Relaxed structures from a DFT study of these cases:
- SiCl4 adsorbed on methylated amorphous SiO2 (a model of SiOCH), with 2.8 Si-CH3 and 1.4 OH per nm²
- the reaction O-H* + SiCl4 → O-SiCl3* + HCl on methylated amorphous SiO2 (a model of SiOCH), with 2.8 Si-CH3 and 1.4 OH per nm²

They can include metastable forms and reference structures, such as a clean host or a free molecule. Learned potentials proposed many of the starting structures, and made any amorphous part.

A slab (C4Cl4H20O56Si30), relaxed in r2SCAN+rVV10 with the first 34 atoms held:
114
Lattice="12.0481 0 0 -0.1842 12.0409 0 0 0 30" pbc="T T F"
H 6.495 8.504 6
H 1.397 2.37 6.221
H 5.891 4.253 6.189
H 11.44 11.547 6.236
O 0.269 11.59 6.618
O 0.771 2.226 6.933
O 8.161 3.645 7.092
H 10.634 4.226 7.212
Si 6.606 3.958 7.436
Si 6.571 8.685 7.449
Si 0.771 0.764 7.654
O 7.192 10.182 7.744
H 2.94 4.14 7.884
Si 9.444 3.98 8.027
O 5.941 2.668 8.148
O 7.549 7.546 8.092
O 5.076 8.57 8.086
O 2.237 0.405 8.21
O 6.488 5.182 8.481
O 9.145 0.083 8.704
O 11.695 0.874 8.784
O 9.067 5.368 8.81
O 3.884 10.753 8.875
O 9.703 2.679 8.951
Si 7.654 6.183 8.968
Si 7.948 10.878 9
Si 3.326 0.06 9.346
Si 10.2 1.178 9.301
Si 4.285 9.267 9.312
O 8.806 9.659 9.647
O 2.968 8.441 9.835
O 6.863 11.426 10.101
O 5.329 9.28 10.562
O 2.308 11.819 10.685
Si 3.014 4.298 9.331
O 3.016 5.893 9.468
O 4.474 1.163 9.663
Si 5.367 2.515 9.67
O 4.38 3.743 9.991
O 1.797 3.601 10.149
O 7.305 6.468 10.515
Si 2.851 7.023 10.58
O 6.538 2.635 10.806
O 10.324 1.084 10.903
Si 9.2 9.484 11.214
O 1.41 6.786 11.289
O 11.728 3.252 11.55
O 10.678 10.03 11.481
O 4.135 7.034 11.585
Si 1.299 3.312 11.665
O 9.017 7.971 11.721
Si 7.091 11.472 11.715
Si 10.469 2.323 11.935
O 9.046 3.153 11.879
Si 4.97 8.403 11.919
Si 7.578 2.417 12.035
Si 7.672 7.094 11.951
Si 2.006 0.294 12.131
O 7.932 0.853 12.052
O 8.177 10.357 12.098
O 1.974 1.928 12.21
O 0.314 11.836 12.328
O 6.41 7.969 12.518
O 1.69 4.568 12.645
Si 1.159 6.114 12.751
Si 11.444 10.601 12.781
O 5.864 11.28 12.75
O 3.982 9.254 12.869
O 7.994 5.962 13.03
O 0.298 9.353 13.267
O 2.729 11.615 13.265
O 10.766 1.796 13.42
O 11.698 6.124 13.35
O 7.062 2.763 13.533
H 9.222 3.899 13.717
O 1.936 7.159 13.741
O 10.433 11.225 13.904
Si 3.354 10.28 13.958
Si 1.14 8.469 14.336
Si 5.958 11.264 14.417
Si 10.306 0.684 14.506
O 9.181 4.281 14.604
Si 8.502 5.769 14.568
H 7.025 9.125 14.743
H 8.264 10.372 14.714
O 8.754 0.993 14.796
O 6.206 0.746 14.941
Si 7.374 1.87 14.903
Si 11.296 6.483 14.929
O 9.706 6.813 14.945
O 2.271 9.483 14.878
O 4.523 10.727 14.953
C 7.261 10.142 15.061
H 6.233 5.456 15.436
O 0.055 7.86 15.368
Cl 2.943 2.595 15.45
C 7.107 6.04 15.73
H 6.828 7.095 15.713
H 11.436 4.171 15.773
O 11.095 0.888 15.899
H 11.891 0.38 16.078
H 0.88 5.084 16.067
C 11.836 5.142 16.063
H 7.248 10.171 16.153
C 7.298 2.776 16.492
H 6.396 3.381 16.575
H 8.172 3.399 16.657
H 7.37 5.785 16.756
Cl 1.824 11.829 16.926
H 11.52 5.356 17.086
Si 2.649 1.694 17.232
H 7.257 2.017 17.277
Cl 4.373 1.621 18.281
Cl 1.255 2.696 18.294

A slab (C4Cl4H20O56Si30), relaxed in r2SCAN+rVV10 with the first 34 atoms held:
114
Lattice="12.0481 0 0 -0.1842 12.0409 0 0 0 30" pbc="T T F"
H 6.495 8.504 6
H 1.397 2.37 6.221
H 5.891 4.253 6.189
H 11.44 11.547 6.236
O 0.269 11.59 6.618
O 0.771 2.226 6.933
O 8.161 3.645 7.092
H 10.634 4.226 7.212
Si 6.606 3.958 7.436
Si 6.571 8.685 7.449
Si 0.771 0.764 7.654
O 7.192 10.182 7.744
H 2.94 4.14 7.884
Si 9.444 3.98 8.027
O 5.941 2.668 8.148
O 7.549 7.546 8.092
O 5.076 8.57 8.086
O 2.237 0.405 8.21
O 6.488 5.182 8.481
O 9.145 0.083 8.704
O 11.695 0.874 8.784
O 9.067 5.368 8.81
O 3.884 10.753 8.875
O 9.703 2.679 8.951
Si 7.654 6.183 8.968
Si 7.948 10.878 9
Si 3.326 0.06 9.346
Si 10.2 1.178 9.301
Si 4.285 9.267 9.312
O 8.806 9.659 9.647
O 2.968 8.441 9.835
O 6.863 11.426 10.101
O 5.329 9.28 10.562
O 2.308 11.819 10.685
Si 3.016 4.3 9.33
O 3.02 5.895 9.467
O 4.474 1.163 9.661
Si 5.366 2.514 9.669
O 4.381 3.743 9.991
O 1.798 3.608 10.149
O 7.305 6.465 10.515
Si 2.852 7.023 10.58
O 6.536 2.626 10.809
O 10.323 1.086 10.904
Si 9.202 9.481 11.212
O 1.41 6.787 11.288
O 11.726 3.258 11.543
O 10.682 10.026 11.476
O 4.135 7.034 11.586
Si 1.297 3.316 11.663
O 9.018 7.968 11.72
Si 7.093 11.469 11.715
Si 10.465 2.331 11.928
O 9.04 3.157 11.869
Si 4.969 8.403 11.92
Si 7.578 2.414 12.036
Si 7.673 7.092 11.951
Si 2.004 0.294 12.132
O 7.935 0.848 12.066
O 8.177 10.353 12.096
O 1.971 1.93 12.204
O 0.31 11.84 12.328
O 6.41 7.967 12.518
O 1.682 4.571 12.648
O 5.864 11.273 12.745
Si 1.155 6.12 12.752
Si 11.437 10.607 12.779
O 3.98 9.252 12.87
O 7.996 5.958 13.03
O 11.692 6.13 13.348
O 0.285 9.361 13.278
O 2.731 11.614 13.26
O 10.754 1.817 13.42
O 7.072 2.764 13.537
H 9.217 3.892 13.747
O 1.927 7.167 13.741
O 10.398 11.236 13.873
Si 3.353 10.281 13.959
Si 1.134 8.479 14.343
Si 5.962 11.254 14.411
Si 10.315 0.686 14.494
O 9.169 4.284 14.63
Si 8.495 5.775 14.571
H 7.048 9.122 14.721
H 8.273 10.381 14.715
O 8.776 1.026 14.848
O 6.22 0.737 14.932
Si 7.372 1.873 14.909
Si 11.291 6.492 14.925
O 9.701 6.818 14.944
O 2.272 9.487 14.88
O 4.528 10.723 14.95
C 7.269 10.137 15.052
Cl 2.461 2.392 15.432
H 6.225 5.467 15.437
O 0.053 7.861 15.374
H 11.475 4.17 15.693
C 7.096 6.056 15.726
H 6.813 7.111 15.695
O 11.246 0.75 15.815
H 0.863 5.117 16.121
C 11.821 5.139 16.052
H 7.248 10.154 16.145
H 11.145 1.488 16.42
C 7.233 2.785 16.492
H 6.318 3.377 16.534
H 8.085 3.43 16.688
H 7.355 5.816 16.757
H 11.432 5.297 17.06
Si 2.369 1.631 17.3
H 7.167 2.033 17.282
Cl 2.033 11.67 17.251
Cl 4.029 2.17 18.328
Cl 0.756 2.417 18.269

A slab (C4Cl4H20O56Si30), relaxed in r2SCAN+rVV10 with the first 34 atoms held:
114
Lattice="12.0481 0 0 -0.1842 12.0409 0 0 0 30" pbc="T T F"
H 6.495 8.504 6
H 1.397 2.37 6.221
H 5.891 4.253 6.189
H 11.44 11.547 6.236
O 0.269 11.59 6.618
O 0.771 2.226 6.933
O 8.161 3.645 7.092
H 10.634 4.226 7.212
Si 6.606 3.958 7.436
Si 6.571 8.685 7.449
Si 0.771 0.764 7.654
O 7.192 10.182 7.744
H 2.94 4.14 7.884
Si 9.444 3.98 8.027
O 5.941 2.668 8.148
O 7.549 7.546 8.092
O 5.076 8.57 8.086
O 2.237 0.405 8.21
O 6.488 5.182 8.481
O 9.145 0.083 8.704
O 11.695 0.874 8.784
O 9.067 5.368 8.81
O 3.884 10.753 8.875
O 9.703 2.679 8.951
Si 7.654 6.183 8.968
Si 7.948 10.878 9
Si 3.326 0.06 9.346
Si 10.2 1.178 9.301
Si 4.285 9.267 9.312
O 8.806 9.659 9.647
O 2.968 8.441 9.835
O 6.863 11.426 10.101
O 5.329 9.28 10.562
O 2.308 11.819 10.685
Si 3.015 4.299 9.331
O 3.011 5.894 9.472
O 4.473 1.164 9.663
Si 5.367 2.515 9.671
O 4.383 3.745 9.99
O 1.801 3.598 10.15
O 7.305 6.465 10.515
Si 2.85 7.025 10.584
O 6.537 2.631 10.81
O 10.327 1.086 10.903
Si 9.2 9.482 11.213
O 1.41 6.793 11.297
O 11.727 3.26 11.544
O 10.678 10.03 11.482
O 4.136 7.035 11.586
Si 1.298 3.317 11.665
O 9.019 7.969 11.719
Si 7.091 11.469 11.716
Si 10.47 2.328 11.931
O 9.044 3.153 11.876
Si 4.97 8.404 11.921
Si 7.579 2.413 12.038
Si 7.674 7.092 11.952
Si 2.003 0.291 12.129
O 7.936 0.849 12.056
O 8.173 10.352 12.097
O 1.964 1.927 12.211
O 0.314 11.832 12.334
O 6.41 7.968 12.518
O 1.687 4.573 12.645
O 5.862 11.279 12.748
Si 1.159 6.121 12.76
Si 11.434 10.602 12.787
O 3.981 9.251 12.874
O 7.999 5.962 13.032
O 0.278 9.352 13.285
O 2.733 11.615 13.258
O 10.771 1.807 13.417
O 11.698 6.126 13.36
O 7.072 2.759 13.54
H 9.218 3.895 13.722
O 1.933 7.169 13.751
O 10.415 11.239 13.892
Si 3.352 10.282 13.961
Si 1.133 8.477 14.352
Si 5.956 11.262 14.416
Si 10.311 0.697 14.505
O 9.178 4.277 14.609
Si 8.501 5.766 14.572
H 7.02 9.121 14.745
H 8.26 10.367 14.696
O 8.761 0.988 14.816
O 6.211 0.744 14.938
Si 7.38 1.866 14.911
Si 11.296 6.48 14.939
O 2.26 9.503 14.884
O 9.705 6.806 14.956
O 4.521 10.73 14.954
C 7.26 10.14 15.055
Cl 2.315 2.129 15.359
H 6.229 5.441 15.424
O 0.055 7.854 15.384
C 7.096 6.032 15.724
H 6.808 7.086 15.7
H 11.44 4.162 15.763
H 0.02 0.934 15.883
O 11.108 0.898 15.896
H 0.882 5.083 16.065
C 11.837 5.13 16.065
H 7.26 10.175 16.147
C 7.29 2.768 16.503
H 6.389 3.377 16.58
H 8.162 3.391 16.68
H 7.351 5.782 16.754
H 11.521 5.33 17.092
H 7.239 2.008 17.286
Si 2.828 2.502 17.285
Cl 3.627 4.36 17.39
Cl 4.175 1.133 17.895
Cl 1.172 2.4 18.436

A slab (C4Cl4H20O56Si30), relaxed in r2SCAN+rVV10 with the first 34 atoms held:
114
Lattice="12.0481 0 0 -0.1842 12.0409 0 0 0 30" pbc="T T F"
H 6.495 8.504 6
H 1.397 2.37 6.221
H 5.891 4.253 6.189
H 11.44 11.547 6.236
O 0.269 11.59 6.618
O 0.771 2.226 6.933
O 8.161 3.645 7.092
H 10.634 4.226 7.212
Si 6.606 3.958 7.436
Si 6.571 8.685 7.449
Si 0.771 0.764 7.654
O 7.192 10.182 7.744
H 2.94 4.14 7.884
Si 9.444 3.98 8.027
O 5.941 2.668 8.148
O 7.549 7.546 8.092
O 5.076 8.57 8.086
O 2.237 0.405 8.21
O 6.488 5.182 8.481
O 9.145 0.083 8.704
O 11.695 0.874 8.784
O 9.067 5.368 8.81
O 3.884 10.753 8.875
O 9.703 2.679 8.951
Si 7.654 6.183 8.968
Si 7.948 10.878 9
Si 3.326 0.06 9.346
Si 10.2 1.178 9.301
Si 4.285 9.267 9.312
O 8.806 9.659 9.647
O 2.968 8.441 9.835
O 6.863 11.426 10.101
O 5.329 9.28 10.562
O 2.308 11.819 10.685
Si 3.015 4.299 9.33
O 3.017 5.894 9.468
O 4.474 1.163 9.663
Si 5.367 2.515 9.67
O 4.381 3.743 9.991
O 1.799 3.602 10.148
O 7.304 6.467 10.514
Si 2.85 7.023 10.581
O 6.538 2.634 10.807
O 10.324 1.084 10.903
Si 9.199 9.484 11.214
O 1.409 6.786 11.288
O 11.727 3.253 11.544
O 10.677 10.031 11.481
O 4.135 7.035 11.586
Si 1.298 3.313 11.664
O 9.018 7.97 11.72
Si 7.09 11.472 11.716
Si 10.469 2.324 11.933
O 9.045 3.153 11.877
Si 4.971 8.402 11.919
Si 7.578 2.417 12.036
Si 7.674 7.092 11.95
Si 2.005 0.294 12.13
O 7.933 0.852 12.055
O 8.174 10.356 12.099
O 1.973 1.929 12.208
O 0.312 11.838 12.326
O 6.41 7.967 12.518
O 1.687 4.568 12.645
O 5.863 11.282 12.75
Si 1.156 6.114 12.751
Si 11.443 10.602 12.78
O 3.985 9.255 12.87
O 8 5.959 13.027
O 0.298 9.356 13.267
O 2.726 11.613 13.264
O 10.768 1.801 13.418
O 11.695 6.125 13.351
O 7.065 2.764 13.535
H 9.229 3.896 13.721
O 1.934 7.159 13.74
O 10.432 11.227 13.904
Si 3.354 10.281 13.959
Si 1.14 8.47 14.336
Si 5.958 11.264 14.417
Si 10.313 0.689 14.505
O 9.187 4.282 14.606
Si 8.503 5.767 14.566
H 7.049 9.128 14.7
H 8.267 10.394 14.744
O 8.763 1.004 14.802
O 6.214 0.745 14.943
Si 7.379 1.872 14.906
Si 11.296 6.484 14.93
O 9.705 6.812 14.947
O 2.271 9.485 14.878
O 4.521 10.732 14.954
C 7.258 10.137 15.056
Cl 2.81 2.51 15.442
H 6.247 5.409 15.437
O 0.053 7.863 15.367
C 7.096 6.034 15.715
H 6.778 7.077 15.652
H 11.447 4.171 15.774
O 11.119 0.891 15.889
H 11.869 0.326 16.09
H 0.883 5.093 16.071
C 11.84 5.144 16.065
H 7.216 10.131 16.148
C 7.293 2.778 16.496
H 6.37 3.349 16.59
H 8.145 3.432 16.654
H 7.358 5.83 16.753
Cl 1.785 11.769 17.016
H 11.52 5.356 17.088
Si 2.589 1.65 17.254
H 7.288 2.017 17.28
Cl 4.35 1.627 18.243
Cl 1.218 2.66 18.338

A slab (C4Cl4H20O56Si30), relaxed in r2SCAN+rVV10 with the first 34 atoms held:
114
Lattice="12.0481 0 0 -0.1842 12.0409 0 0 0 30" pbc="T T F"
H 6.495 8.504 6
H 1.397 2.37 6.221
H 5.891 4.253 6.189
H 11.44 11.547 6.236
O 0.269 11.59 6.618
O 0.771 2.226 6.933
O 8.161 3.645 7.092
H 10.634 4.226 7.212
Si 6.606 3.958 7.436
Si 6.571 8.685 7.449
Si 0.771 0.764 7.654
O 7.192 10.182 7.744
H 2.94 4.14 7.884
Si 9.444 3.98 8.027
O 5.941 2.668 8.148
O 7.549 7.546 8.092
O 5.076 8.57 8.086
O 2.237 0.405 8.21
O 6.488 5.182 8.481
O 9.145 0.083 8.704
O 11.695 0.874 8.784
O 9.067 5.368 8.81
O 3.884 10.753 8.875
O 9.703 2.679 8.951
Si 7.654 6.183 8.968
Si 7.948 10.878 9
Si 3.326 0.06 9.346
Si 10.2 1.178 9.301
Si 4.285 9.267 9.312
O 8.806 9.659 9.647
O 2.968 8.441 9.835
O 6.863 11.426 10.101
O 5.329 9.28 10.562
O 2.308 11.819 10.685
Si 3.017 4.3 9.33
O 3.017 5.894 9.471
O 4.473 1.163 9.661
Si 5.367 2.513 9.67
O 4.383 3.743 9.991
O 1.799 3.603 10.146
O 7.306 6.462 10.516
Si 2.85 7.025 10.582
O 6.535 2.623 10.812
O 10.325 1.088 10.904
Si 9.202 9.479 11.212
O 1.408 6.794 11.291
O 11.723 3.264 11.536
O 10.683 10.021 11.473
O 4.133 7.036 11.588
Si 1.294 3.319 11.66
O 9.018 7.965 11.719
Si 7.094 11.467 11.715
Si 10.466 2.335 11.926
O 9.039 3.157 11.868
Si 4.969 8.404 11.921
Si 7.579 2.411 12.038
Si 7.673 7.09 11.952
Si 2.001 0.293 12.13
O 7.938 0.846 12.067
O 8.176 10.349 12.095
O 1.962 1.93 12.204
O 0.31 11.834 12.329
O 6.409 7.965 12.517
O 1.681 4.575 12.642
O 5.864 11.271 12.744
Si 1.155 6.125 12.754
Si 11.433 10.603 12.779
O 3.981 9.253 12.873
O 8 5.961 13.036
O 0.277 9.357 13.285
O 2.734 11.618 13.257
O 10.762 1.823 13.417
O 11.693 6.131 13.354
O 7.08 2.76 13.542
O 1.927 7.173 13.744
H 9.212 3.889 13.752
O 10.386 11.234 13.862
Si 3.352 10.286 13.96
Si 1.134 8.484 14.351
Si 5.965 11.249 14.41
Si 10.331 0.686 14.489
O 9.167 4.28 14.635
Si 8.496 5.774 14.578
H 7.068 9.117 14.676
H 8.276 10.391 14.744
O 6.24 0.729 14.932
O 8.797 1.032 14.859
Si 7.388 1.87 14.913
Si 11.297 6.49 14.932
O 2.266 9.501 14.882
O 9.706 6.81 14.958
C 7.267 10.123 15.046
O 4.528 10.729 14.95
Cl 2.523 2.41 15.276
H 6.216 5.487 15.429
O 0.056 7.858 15.382
H 11.472 4.168 15.704
C 7.095 6.058 15.73
H 6.83 7.117 15.714
O 11.292 0.725 15.788
H 0.886 5.103 16.077
C 11.842 5.133 16.05
H 7.218 10.105 16.138
H 11.353 1.526 16.313
C 7.231 2.783 16.495
H 6.337 3.406 16.512
H 8.097 3.403 16.714
H 7.346 5.797 16.759
H 11.492 5.299 17.071
H 7.121 2.036 17.284
Si 2.831 2.453 17.266
Cl 4.021 0.923 17.819
Cl 3.692 4.218 17.771
Cl 1.053 2.308 18.243

A slab (C4Cl4H20O56Si30), relaxed in r2SCAN+rVV10 with the first 34 atoms held:
114
Lattice="12.0481 0 0 -0.1842 12.0409 0 0 0 30" pbc="T T F"
H 6.495 8.504 6
H 1.397 2.37 6.221
H 5.891 4.253 6.189
H 11.44 11.547 6.236
O 0.269 11.59 6.618
O 0.771 2.226 6.933
O 8.161 3.645 7.092
H 10.634 4.226 7.212
Si 6.606 3.958 7.436
Si 6.571 8.685 7.449
Si 0.771 0.764 7.654
O 7.192 10.182 7.744
H 2.94 4.14 7.884
Si 9.444 3.98 8.027
O 5.941 2.668 8.148
O 7.549 7.546 8.092
O 5.076 8.57 8.086
O 2.237 0.405 8.21
O 6.488 5.182 8.481
O 9.145 0.083 8.704
O 11.695 0.874 8.784
O 9.067 5.368 8.81
O 3.884 10.753 8.875
O 9.703 2.679 8.951
Si 7.654 6.183 8.968
Si 7.948 10.878 9
Si 3.326 0.06 9.346
Si 10.2 1.178 9.301
Si 4.285 9.267 9.312
O 8.806 9.659 9.647
O 2.968 8.441 9.835
O 6.863 11.426 10.101
O 5.329 9.28 10.562
O 2.308 11.819 10.685
Si 3.013 4.296 9.331
O 3.008 5.891 9.469
O 4.474 1.163 9.662
Si 5.367 2.515 9.67
O 4.381 3.744 9.99
O 1.799 3.595 10.149
O 7.308 6.462 10.517
Si 2.849 7.023 10.58
O 6.537 2.631 10.809
O 10.326 1.086 10.903
Si 9.198 9.483 11.214
O 1.408 6.791 11.291
O 10.676 10.028 11.485
O 11.727 3.256 11.551
O 4.136 7.031 11.581
Si 1.298 3.312 11.667
O 9.017 7.97 11.721
Si 7.09 11.471 11.714
Si 10.467 2.326 11.934
O 9.044 3.155 11.873
Si 4.97 8.4 11.916
Si 7.58 2.416 12.037
Si 7.674 7.091 11.953
Si 2.003 0.293 12.131
O 7.934 0.85 12.059
O 8.172 10.354 12.098
O 1.965 1.925 12.213
O 0.313 11.826 12.334
O 6.409 7.965 12.517
O 1.692 4.571 12.64
O 5.855 11.28 12.738
Si 1.164 6.117 12.754
Si 11.438 10.596 12.788
O 3.981 9.251 12.866
O 8.001 5.968 13.041
O 0.279 9.344 13.286
O 2.731 11.615 13.26
O 10.759 1.802 13.42
O 11.706 6.124 13.363
O 7.073 2.763 13.538
H 9.215 3.896 13.739
O 1.941 7.163 13.742
O 10.421 11.223 13.907
Si 3.355 10.281 13.951
Si 1.144 8.469 14.344
Si 5.953 11.261 14.404
Si 10.317 0.687 14.509
O 9.177 4.285 14.623
Si 8.509 5.777 14.579
H 7.031 9.119 14.691
H 8.258 10.38 14.729
O 8.768 1.005 14.821
O 6.218 0.739 14.929
Si 7.379 1.868 14.908
Si 11.308 6.474 14.943
O 2.271 9.493 14.874
O 4.522 10.727 14.947
O 9.72 6.814 14.955
C 7.249 10.13 15.042
O 0.076 7.847 15.389
H 6.238 5.491 15.457
H 11.473 4.15 15.733
C 7.12 6.063 15.746
H 6.853 7.121 15.733
O 11.167 0.895 15.866
H 0.876 5.093 16.129
C 11.833 5.121 16.07
H 7.197 10.134 16.133
H 11.766 0.205 16.163
C 7.255 2.772 16.497
H 6.346 3.372 16.548
H 8.116 3.403 16.693
H 7.386 5.802 16.771
H 11.456 5.296 17.08
Cl 9.836 9.571 17.237
H 7.192 2.013 17.281
Cl 0.877 10.692 17.553
Si 11.428 9.665 18.469
Cl 0.035 7.81 18.926
Cl 10.918 10.632 20.17

A slab (C4Cl3H19O56Si30), relaxed in r2SCAN+rVV10 with the first 34 atoms held:
112
Lattice="12.0481 0 0 -0.1842 12.0409 0 0 0 30" pbc="T T F"
H 6.495 8.504 6
H 1.397 2.37 6.221
H 5.891 4.253 6.189
H 11.44 11.547 6.236
O 0.269 11.59 6.618
O 0.771 2.226 6.933
O 8.161 3.645 7.092
H 10.634 4.226 7.212
Si 6.606 3.958 7.436
Si 6.571 8.685 7.449
Si 0.771 0.764 7.654
O 7.192 10.182 7.744
H 2.94 4.14 7.884
Si 9.444 3.98 8.027
O 5.941 2.668 8.148
O 7.549 7.546 8.092
O 5.076 8.57 8.086
O 2.237 0.405 8.21
O 6.488 5.182 8.481
O 9.145 0.083 8.704
O 11.695 0.874 8.784
O 9.067 5.368 8.81
O 3.884 10.753 8.875
O 9.703 2.679 8.951
Si 7.654 6.183 8.968
Si 7.948 10.878 9
Si 3.326 0.06 9.346
Si 10.2 1.178 9.301
Si 4.285 9.267 9.312
O 8.806 9.659 9.647
O 2.968 8.441 9.835
O 6.863 11.426 10.101
O 5.329 9.28 10.562
O 2.308 11.819 10.685
Si 3.015 4.298 9.33
O 3.009 5.893 9.47
O 4.472 1.165 9.662
Si 5.366 2.515 9.669
O 4.385 3.747 9.989
O 1.804 3.593 10.148
O 7.307 6.462 10.516
Si 2.847 7.024 10.582
O 6.537 2.627 10.807
O 10.327 1.091 10.904
Si 9.201 9.48 11.213
O 1.406 6.793 11.293
O 11.728 3.269 11.537
O 10.68 10.025 11.482
O 4.134 7.032 11.583
Si 1.302 3.315 11.665
O 9.018 7.968 11.72
Si 7.093 11.468 11.715
Si 10.469 2.343 11.919
O 9.039 3.158 11.872
Si 4.968 8.401 11.918
Si 7.576 2.413 12.035
Si 7.674 7.09 11.953
Si 2.005 0.291 12.134
O 7.937 0.849 12.058
O 8.179 10.355 12.097
O 1.961 1.926 12.214
O 0.314 11.827 12.334
O 6.409 7.965 12.516
O 1.691 4.573 12.64
O 5.865 11.272 12.745
Si 1.158 6.119 12.756
Si 11.439 10.597 12.785
O 3.978 9.251 12.867
O 8.001 5.963 13.037
O 0.27 9.349 13.298
O 2.733 11.613 13.262
O 10.771 1.821 13.408
O 11.7 6.117 13.362
O 7.065 2.758 13.535
H 9.207 3.896 13.729
O 1.932 7.167 13.742
O 10.404 11.239 13.884
Si 3.353 10.277 13.959
Si 1.135 8.471 14.356
Si 5.962 11.247 14.412
Si 10.298 0.7 14.461
O 9.163 4.272 14.618
Si 8.501 5.769 14.578
H 7.059 9.115 14.675
O 8.765 1.008 14.816
H 8.275 10.383 14.754
O 6.219 0.728 14.932
Si 7.366 1.868 14.907
Si 11.303 6.47 14.944
O 2.27 9.488 14.881
O 4.528 10.714 14.95
O 9.713 6.8 14.96
C 7.263 10.12 15.05
H 6.231 5.458 15.44
O 0.064 7.842 15.39
C 7.101 6.047 15.732
H 6.818 7.102 15.703
O 11.201 0.898 15.796
H 11.4 4.159 15.783
H 0.874 5.029 16.058
C 11.832 5.117 16.07
H 7.208 10.098 16.141
C 7.25 2.763 16.501
H 6.335 3.35 16.564
H 8.104 3.406 16.693
H 7.36 5.804 16.763
H 11.536 5.337 17.098
Si 11.404 0.385 17.299
H 7.204 1.999 17.281
Cl 0.647 11.047 17.354
Cl 9.496 11.597 17.986
Cl 11.897 1.963 18.465

A slab (C4Cl3H19O56Si30), relaxed in r2SCAN+rVV10 with the first 34 atoms held:
112
Lattice="12.0481 0 0 -0.1842 12.0409 0 0 0 30" pbc="T T F"
H 6.495 8.504 6
H 1.397 2.37 6.221
H 5.891 4.253 6.189
H 11.44 11.547 6.236
O 0.269 11.59 6.618
O 0.771 2.226 6.933
O 8.161 3.645 7.092
H 10.634 4.226 7.212
Si 6.606 3.958 7.436
Si 6.571 8.685 7.449
Si 0.771 0.764 7.654
O 7.192 10.182 7.744
H 2.94 4.14 7.884
Si 9.444 3.98 8.027
O 5.941 2.668 8.148
O 7.549 7.546 8.092
O 5.076 8.57 8.086
O 2.237 0.405 8.21
O 6.488 5.182 8.481
O 9.145 0.083 8.704
O 11.695 0.874 8.784
O 9.067 5.368 8.81
O 3.884 10.753 8.875
O 9.703 2.679 8.951
Si 7.654 6.183 8.968
Si 7.948 10.878 9
Si 3.326 0.06 9.346
Si 10.2 1.178 9.301
Si 4.285 9.267 9.312
O 8.806 9.659 9.647
O 2.968 8.441 9.835
O 6.863 11.426 10.101
O 5.329 9.28 10.562
O 2.308 11.819 10.685
Si 3.013 4.298 9.33
O 3.009 5.893 9.466
O 4.472 1.164 9.662
Si 5.364 2.516 9.668
O 4.383 3.746 9.989
O 1.802 3.595 10.15
O 7.313 6.462 10.518
Si 2.851 7.023 10.58
O 6.537 2.629 10.803
O 10.328 1.091 10.904
Si 9.203 9.486 11.214
O 1.41 6.79 11.291
O 11.732 3.263 11.548
O 10.678 10.04 11.491
O 4.141 7.028 11.577
Si 1.306 3.313 11.669
O 9.024 7.972 11.719
Si 7.091 11.47 11.715
Si 10.467 2.341 11.922
O 9.039 3.159 11.868
Si 4.973 8.397 11.917
Si 7.576 2.416 12.031
Si 7.681 7.092 11.953
Si 2.013 0.29 12.136
O 7.934 0.851 12.057
O 8.178 10.357 12.098
O 1.97 1.924 12.214
O 0.323 11.827 12.356
O 6.415 7.964 12.515
O 1.698 4.572 12.643
O 5.863 11.272 12.744
Si 1.164 6.118 12.756
Si 11.436 10.603 12.8
O 3.986 9.238 12.874
O 8.012 5.967 13.038
O 2.756 11.604 13.245
O 0.253 9.344 13.314
O 10.755 1.821 13.415
O 11.706 6.114 13.363
O 7.06 2.766 13.528
H 9.202 3.892 13.732
O 1.935 7.171 13.739
O 10.408 11.248 13.905
Si 3.359 10.271 13.958
Si 1.135 8.469 14.361
Si 5.957 11.255 14.411
Si 10.28 0.707 14.477
O 9.16 4.268 14.621
Si 8.507 5.769 14.58
H 7.047 9.128 14.723
H 8.274 10.386 14.722
O 8.743 1.007 14.816
O 6.197 0.741 14.922
Si 7.35 1.876 14.902
Si 11.314 6.457 14.947
O 2.267 9.493 14.877
O 9.724 6.792 14.967
O 4.531 10.709 14.952
C 7.269 10.143 15.055
H 6.23 5.483 15.437
O 0.078 7.824 15.401
C 7.109 6.057 15.733
H 6.84 7.116 15.714
O 11.122 0.923 15.841
H 11.408 4.139 15.75
Cl 2.022 1.332 15.931
H 0.882 5.001 16.048
C 11.841 5.09 16.058
H 7.243 10.158 16.148
C 7.225 2.776 16.492
H 6.318 3.378 16.54
H 8.087 3.406 16.693
Si 0.31 0.724 16.83
H 7.364 5.802 16.762
H 11.54 5.29 17.088
H 7.155 2.017 17.275
Cl 0.282 10.814 17.34
Cl -0.007 1.839 18.49
